Relaxed structures from a DFT study of WF6 adsorbed on amorphous SiO2 with 4.1 OH per nm²

They can include metastable forms and reference structures, such as a clean host or a free molecule. Learned potentials proposed many of the starting structures, and made any amorphous part.

A slab (F6H12O60Si29W), relaxed in r2SCAN+rVV10 with the first 34 atoms held:
108
Lattice="12.0481 0 0 -0.1842 12.0409 0 0 0 32" pbc="T T F"
H 6.495 8.504 5
H 1.397 2.37 5.221
H 5.891 4.253 5.189
H 11.44 11.547 5.236
O 0.269 11.591 5.618
O 0.771 2.226 5.933
O 8.161 3.645 6.092
H 10.633 4.226 6.212
Si 6.606 3.958 6.436
Si 6.571 8.685 6.449
Si 0.771 0.764 6.654
O 7.192 10.182 6.744
H 2.94 4.14 6.884
Si 9.444 3.98 7.027
O 5.941 2.668 7.147
O 7.549 7.546 7.092
O 5.076 8.57 7.086
O 2.237 0.405 7.21
O 6.488 5.182 7.481
O 9.145 0.083 7.704
O 11.695 0.874 7.784
O 9.067 5.368 7.81
O 3.884 10.753 7.875
O 9.703 2.679 7.951
Si 7.654 6.183 7.968
Si 7.948 10.878 8
Si 3.326 0.06 8.346
Si 10.2 1.178 8.301
Si 4.285 9.267 8.312
O 8.806 9.659 8.647
O 2.967 8.441 8.835
O 6.863 11.426 9.101
O 5.329 9.28 9.562
O 2.308 11.819 9.685
Si 3.016 4.292 8.328
O 3.01 5.889 8.455
O 4.471 1.164 8.66
Si 5.366 2.515 8.669
O 4.385 3.747 8.988
O 1.807 3.583 9.147
O 7.321 6.419 9.535
Si 2.85 7.018 9.566
O 6.529 2.622 9.809
O 10.35 1.097 9.903
Si 9.196 9.473 10.215
O 1.403 6.786 10.266
O 11.729 3.28 10.546
O 10.68 9.999 10.504
O 4.134 7.025 10.57
Si 1.298 3.308 10.662
O 9 7.96 10.716
Si 7.105 11.49 10.705
O 9.04 3.18 10.781
Si 10.452 2.367 10.914
Si 4.96 8.396 10.909
O 7.962 0.861 11.04
Si 7.606 2.434 11.012
Si 7.656 7.08 10.965
Si 2.013 0.28 11.143
O 8.177 10.361 11.104
O 1.947 1.914 11.218
O 0.338 11.779 11.38
O 6.405 7.989 11.493
O 1.699 4.574 11.628
Si 1.18 6.122 11.733
O 5.863 11.316 11.725
O 3.966 9.25 11.848
Si 11.422 10.576 11.818
O 7.948 6.042 12.163
O 11.72 6.139 12.344
O 2.772 11.621 12.266
O 10.73 1.835 12.404
O 0.214 9.312 12.377
O 7.119 2.759 12.522
O 1.968 7.183 12.696
O 10.36 11.228 12.883
Si 3.373 10.273 12.955
F 4.303 5.397 13.273
Si 1.174 8.453 13.366
Si 5.956 11.267 13.377
Si 10.305 0.709 13.474
H 8.011 10.385 13.456
Si 8.256 6.432 13.724
O 8.75 0.958 13.817
Si 11.21 6.593 13.84
O 9.715 7.17 13.759
O 7.14 10.251 13.85
O 6.23 0.717 13.95
Si 7.374 1.851 13.875
O 2.28 9.501 13.88
O 4.578 10.663 13.938
H 7.029 8.293 14.138
O 7.115 7.355 14.371
O 0.167 7.743 14.427
F 2.025 4.838 14.524
F 4.034 3.211 14.599
O 8.387 5.07 14.604
O 11.265 0.955 14.753
O 11.132 5.302 14.833
H 11.915 4.757 14.949
H 9.298 4.894 14.896
W 3.825 4.989 14.997
H 7.551 3.689 15.079
O 7.266 2.759 15.183
F 3.525 6.773 15.324
H 11.181 0.386 15.52
F 5.551 5.131 15.567
F 3.325 4.567 16.716

A slab (F6H12O60Si29W), relaxed in r2SCAN+rVV10 with the first 34 atoms held:
108
Lattice="12.0481 0 0 -0.1842 12.0409 0 0 0 32" pbc="T T F"
H 6.495 8.504 5
H 1.397 2.37 5.221
H 5.891 4.253 5.189
H 11.44 11.547 5.236
O 0.269 11.591 5.618
O 0.771 2.226 5.933
O 8.161 3.645 6.092
H 10.633 4.226 6.212
Si 6.606 3.958 6.436
Si 6.571 8.685 6.449
Si 0.771 0.764 6.654
O 7.192 10.182 6.744
H 2.94 4.14 6.884
Si 9.444 3.98 7.027
O 5.941 2.668 7.147
O 7.549 7.546 7.092
O 5.076 8.57 7.086
O 2.237 0.405 7.21
O 6.488 5.182 7.481
O 9.145 0.083 7.704
O 11.695 0.874 7.784
O 9.067 5.368 7.81
O 3.884 10.753 7.875
O 9.703 2.679 7.951
Si 7.654 6.183 7.968
Si 7.948 10.878 8
Si 3.326 0.06 8.346
Si 10.2 1.178 8.301
Si 4.285 9.267 8.312
O 8.806 9.659 8.647
O 2.967 8.441 8.835
O 6.863 11.426 9.101
O 5.329 9.28 9.562
O 2.308 11.819 9.685
Si 3.017 4.291 8.329
O 3.011 5.888 8.456
O 4.47 1.164 8.66
Si 5.367 2.514 8.668
O 4.387 3.747 8.989
O 1.811 3.582 9.152
O 7.324 6.421 9.536
Si 2.853 7.018 9.567
O 6.535 2.617 9.799
O 10.349 1.093 9.903
Si 9.196 9.475 10.217
O 1.407 6.784 10.268
O 11.731 3.274 10.549
O 10.676 10.009 10.512
O 4.137 7.024 10.57
Si 1.299 3.308 10.666
O 9.004 7.961 10.716
Si 7.103 11.487 10.705
O 9.041 3.175 10.777
Si 10.452 2.361 10.917
Si 4.964 8.396 10.909
Si 7.605 2.435 11.008
Si 7.661 7.08 10.967
Si 2.013 0.278 11.143
O 7.952 0.858 11.055
O 8.176 10.36 11.104
O 1.945 1.912 11.227
O 0.34 11.78 11.394
O 6.409 7.991 11.492
O 1.702 4.572 11.635
Si 1.181 6.121 11.736
O 5.855 11.3 11.717
Si 11.41 10.586 11.831
O 3.966 9.244 11.851
O 7.951 6.041 12.163
O 11.718 6.132 12.339
O 2.777 11.62 12.262
O 10.729 1.831 12.407
O 0.197 9.319 12.393
O 7.108 2.779 12.507
O 1.962 7.181 12.703
O 10.358 11.253 12.896
Si 3.37 10.268 12.953
Si 1.161 8.449 13.371
Si 5.952 11.264 13.368
Si 10.286 0.728 13.505
F 3.821 2.602 13.532
H 8.02 10.403 13.512
Si 8.252 6.42 13.729
O 8.744 1.031 13.849
Si 11.208 6.574 13.84
O 9.714 7.15 13.77
O 6.222 0.723 13.914
Si 7.345 1.882 13.868
O 2.273 9.501 13.878
O 7.132 10.256 13.859
O 4.57 10.673 13.938
H 7.031 8.283 14.154
O 7.119 7.346 14.38
O 0.159 7.729 14.428
F 1.65 3.696 14.516
F 1.992 1.144 14.649
O 8.369 5.051 14.601
H 11.883 4.657 14.846
O 11.143 5.271 14.817
H -0.004 0.665 14.897
O 11.12 0.921 14.873
H 9.274 4.87 14.905
H 7.456 3.708 15.086
W 3.014 2.607 15.175
O 7.13 2.79 15.163
F 3.962 4.091 15.653
F 4.251 1.481 15.889
F 2.122 2.625 16.782

A slab (F6H12O60Si29W), relaxed in r2SCAN+rVV10 with the first 34 atoms held:
108
Lattice="12.0481 0 0 -0.1842 12.0409 0 0 0 32" pbc="T T F"
H 6.495 8.504 5
H 1.397 2.37 5.221
H 5.891 4.253 5.189
H 11.44 11.547 5.236
O 0.269 11.591 5.618
O 0.771 2.226 5.933
O 8.161 3.645 6.092
H 10.633 4.226 6.212
Si 6.606 3.958 6.436
Si 6.571 8.685 6.449
Si 0.771 0.764 6.654
O 7.192 10.182 6.744
H 2.94 4.14 6.884
Si 9.444 3.98 7.027
O 5.941 2.668 7.147
O 7.549 7.546 7.092
O 5.076 8.57 7.086
O 2.237 0.405 7.21
O 6.488 5.182 7.481
O 9.145 0.083 7.704
O 11.695 0.874 7.784
O 9.067 5.368 7.81
O 3.884 10.753 7.875
O 9.703 2.679 7.951
Si 7.654 6.183 7.968
Si 7.948 10.878 8
Si 3.326 0.06 8.346
Si 10.2 1.178 8.301
Si 4.285 9.267 8.312
O 8.806 9.659 8.647
O 2.967 8.441 8.835
O 6.863 11.426 9.101
O 5.329 9.28 9.562
O 2.308 11.819 9.685
Si 3.016 4.292 8.328
O 3.01 5.888 8.454
O 4.471 1.164 8.66
Si 5.366 2.515 8.669
O 4.385 3.747 8.988
O 1.807 3.582 9.146
O 7.321 6.419 9.535
Si 2.85 7.018 9.566
O 6.529 2.622 9.809
O 10.35 1.097 9.903
Si 9.196 9.473 10.215
O 1.402 6.786 10.265
O 11.729 3.28 10.545
O 10.68 9.998 10.504
O 4.134 7.024 10.569
Si 1.298 3.307 10.661
O 8.999 7.96 10.716
Si 7.105 11.49 10.705
O 9.039 3.18 10.781
Si 10.452 2.367 10.913
Si 4.96 8.396 10.909
O 7.962 0.861 11.04
Si 7.605 2.434 11.012
Si 7.656 7.079 10.965
Si 2.013 0.279 11.143
O 8.177 10.36 11.104
O 1.946 1.914 11.217
O 0.338 11.778 11.38
O 6.405 7.989 11.493
O 1.699 4.574 11.627
Si 1.18 6.121 11.732
O 5.862 11.316 11.725
O 3.966 9.249 11.848
Si 11.422 10.575 11.819
O 7.948 6.041 12.163
O 11.72 6.138 12.343
O 2.772 11.62 12.266
O 10.73 1.835 12.404
O 0.213 9.312 12.378
O 7.119 2.758 12.522
O 1.967 7.182 12.695
O 10.36 11.229 12.883
Si 3.373 10.272 12.955
F 4.298 5.393 13.264
Si 1.174 8.451 13.366
Si 5.956 11.265 13.377
Si 10.305 0.709 13.474
H 8.01 10.383 13.453
Si 8.256 6.431 13.724
O 8.751 0.958 13.818
Si 11.21 6.591 13.839
O 9.715 7.169 13.759
O 7.14 10.249 13.849
O 6.231 0.715 13.95
Si 7.374 1.85 13.875
O 2.28 9.5 13.88
O 4.578 10.662 13.938
H 7.028 8.291 14.138
O 7.115 7.354 14.372
O 0.167 7.74 14.427
F 2.024 4.824 14.517
F 4.037 3.2 14.576
O 8.388 5.068 14.604
O 11.265 0.956 14.753
O 11.131 5.299 14.831
H 11.91 4.746 14.939
H 9.3 4.893 14.895
W 3.825 4.975 14.986
H 7.553 3.687 15.079
O 7.266 2.758 15.183
F 3.52 6.756 15.325
H 11.178 0.394 15.523
F 5.552 5.12 15.553
F 3.332 4.539 16.704

A slab (F6H12O60Si29W), relaxed in r2SCAN+rVV10 with the first 34 atoms held:
108
Lattice="12.0481 0 0 -0.1842 12.0409 0 0 0 32" pbc="T T F"
H 6.495 8.504 5
H 1.397 2.37 5.221
H 5.891 4.253 5.189
H 11.44 11.547 5.236
O 0.269 11.591 5.618
O 0.771 2.226 5.933
O 8.161 3.645 6.092
H 10.633 4.226 6.212
Si 6.606 3.958 6.436
Si 6.571 8.685 6.449
Si 0.771 0.764 6.654
O 7.192 10.182 6.744
H 2.94 4.14 6.884
Si 9.444 3.98 7.027
O 5.941 2.668 7.147
O 7.549 7.546 7.092
O 5.076 8.57 7.086
O 2.237 0.405 7.21
O 6.488 5.182 7.481
O 9.145 0.083 7.704
O 11.695 0.874 7.784
O 9.067 5.368 7.81
O 3.884 10.753 7.875
O 9.703 2.679 7.951
Si 7.654 6.183 7.968
Si 7.948 10.878 8
Si 3.326 0.06 8.346
Si 10.2 1.178 8.301
Si 4.285 9.267 8.312
O 8.806 9.659 8.647
O 2.967 8.441 8.835
O 6.863 11.426 9.101
O 5.329 9.28 9.562
O 2.308 11.819 9.685
Si 3.016 4.289 8.329
O 3.01 5.886 8.454
O 4.471 1.164 8.66
Si 5.367 2.514 8.668
O 4.387 3.747 8.989
O 1.812 3.575 9.151
O 7.324 6.418 9.536
Si 2.854 7.016 9.564
O 6.534 2.619 9.803
O 10.354 1.098 9.903
Si 9.195 9.473 10.217
O 1.408 6.785 10.265
O 10.676 10.003 10.513
O 11.733 3.279 10.554
O 4.139 7.021 10.566
Si 1.303 3.303 10.667
O 9.004 7.959 10.715
Si 7.103 11.489 10.705
O 9.042 3.179 10.78
Si 10.454 2.366 10.916
Si 4.965 8.393 10.908
O 7.963 0.859 11.041
Si 7.608 2.433 11.008
Si 7.661 7.077 10.966
Si 2.011 0.271 11.144
O 8.172 10.357 11.105
O 1.942 1.906 11.228
O 0.338 11.77 11.391
O 6.41 7.988 11.491
O 1.713 4.571 11.629
Si 1.186 6.116 11.729
O 5.857 11.317 11.721
Si 11.416 10.573 11.832
O 3.973 9.239 11.856
O 7.952 6.04 12.165
O 11.721 6.124 12.328
O 2.78 11.606 12.251
O 10.727 1.835 12.409
O 0.198 9.304 12.392
O 7.115 2.762 12.514
O 1.966 7.171 12.701
O 10.355 11.233 12.895
Si 3.368 10.262 12.956
Si 1.165 8.437 13.372
H 7.997 10.38 13.442
Si 5.946 11.269 13.373
Si 10.291 0.714 13.481
F 3.733 2.653 13.553
Si 8.255 6.426 13.729
O 8.736 0.968 13.818
Si 11.211 6.56 13.829
O 9.72 7.151 13.767
O 6.212 0.723 13.94
Si 7.358 1.859 13.87
O 2.274 9.489 13.878
O 7.131 10.259 13.85
O 4.566 10.672 13.941
H 7.024 8.289 14.142
F 1.328 3.349 14.325
O 7.125 7.355 14.38
O 0.161 7.713 14.426
O 8.374 5.064 14.611
F 2.178 0.898 14.656
H 11.819 4.563 14.714
O 11.238 0.97 14.77
O 11.145 5.247 14.791
H 9.287 4.878 14.89
W 2.81 2.556 15.135
H 7.515 3.695 15.076
O 7.227 2.766 15.176
H 11.155 0.396 15.533
F 3.405 4.234 15.583
F 4.222 1.796 16.001
F 1.821 2.481 16.686

A slab (F6H12O60Si29W), relaxed in r2SCAN+rVV10 with the first 34 atoms held:
108
Lattice="12.0481 0 0 -0.1842 12.0409 0 0 0 32" pbc="T T F"
H 6.495 8.504 5
H 1.397 2.37 5.221
H 5.891 4.253 5.189
H 11.44 11.547 5.236
O 0.269 11.591 5.618
O 0.771 2.226 5.933
O 8.161 3.645 6.092
H 10.633 4.226 6.212
Si 6.606 3.958 6.436
Si 6.571 8.685 6.449
Si 0.771 0.764 6.654
O 7.192 10.182 6.744
H 2.94 4.14 6.884
Si 9.444 3.98 7.027
O 5.941 2.668 7.147
O 7.549 7.546 7.092
O 5.076 8.57 7.086
O 2.237 0.405 7.21
O 6.488 5.182 7.481
O 9.145 0.083 7.704
O 11.695 0.874 7.784
O 9.067 5.368 7.81
O 3.884 10.753 7.875
O 9.703 2.679 7.951
Si 7.654 6.183 7.968
Si 7.948 10.878 8
Si 3.326 0.06 8.346
Si 10.2 1.178 8.301
Si 4.285 9.267 8.312
O 8.806 9.659 8.647
O 2.967 8.441 8.835
O 6.863 11.426 9.101
O 5.329 9.28 9.562
O 2.308 11.819 9.685
Si 2.966 4.283 8.344
O 2.983 5.879 8.489
Si 5.338 2.521 8.641
O 4.471 1.158 8.657
O 4.339 3.726 8.993
O 1.756 3.566 9.173
O 7.362 6.438 9.542
Si 2.88 7.022 9.6
O 6.57 2.652 9.677
O 10.302 1.082 9.91
Si 9.297 9.499 10.183
O 10.868 9.831 10.325
O 1.485 6.759 10.38
O 4.189 7.042 10.57
O 11.709 3.183 10.675
Si 1.282 3.252 10.7
O 9.025 8.02 10.737
Si 7.197 11.545 10.695
O 9.019 3.215 10.8
Si 5.007 8.415 10.917
Si 10.378 2.317 10.962
Si 7.54 2.539 10.955
Si 7.697 7.117 10.966
O 7.88 0.969 11.12
O 8.418 10.547 11.059
Si 2.023 0.232 11.162
O 1.933 1.857 11.238
O 0.355 11.68 11.42
O 6.464 8.048 11.481
Si 11.713 10.247 11.632
O 1.723 4.487 11.675
O 5.979 11.257 11.717
Si 1.273 6.045 11.828
O 4.051 9.265 11.886
O 0.743 9.114 12.003
O 7.979 6.099 12.179
O 6.823 3.044 12.304
O 2.819 11.613 12.274
O 11.801 6.112 12.406
O 10.486 1.715 12.46
F 10.672 10.375 12.822
O 2.13 6.992 12.851
Si 3.486 10.306 12.986
Si 1.403 8.385 13.317
Si 6.07 11.413 13.356
H 8.162 10.581 13.49
Si 8.3 6.554 13.721
O 9.783 7.216 13.733
O 6.344 0.909 13.792
Si 6.959 2.401 13.8
Si 11.291 6.672 13.872
O 2.445 9.463 13.909
O 7.304 10.51 13.925
O 4.696 10.798 13.928
Si 10.054 1.816 13.997
O 8.542 2.271 14.161
H 7.23 8.521 14.166
O 7.219 7.568 14.334
O 0.195 7.936 14.297
O 8.258 5.178 14.597
O 10.228 0.33 14.695
O 11.067 2.812 14.794
H 11.346 4.588 14.797
O 6.172 3.268 14.891
O 11.368 5.535 15.011
F 0.202 10.951 15.039
H 6.572 4.133 15.051
H 8.931 5.102 15.282
F 9.923 9.788 15.461
H 11.504 2.447 15.576
W 10.742 11.321 16.043
F 11.764 0.839 16.683
F 9.309 11.667 17.148
F 11.552 10.447 17.451
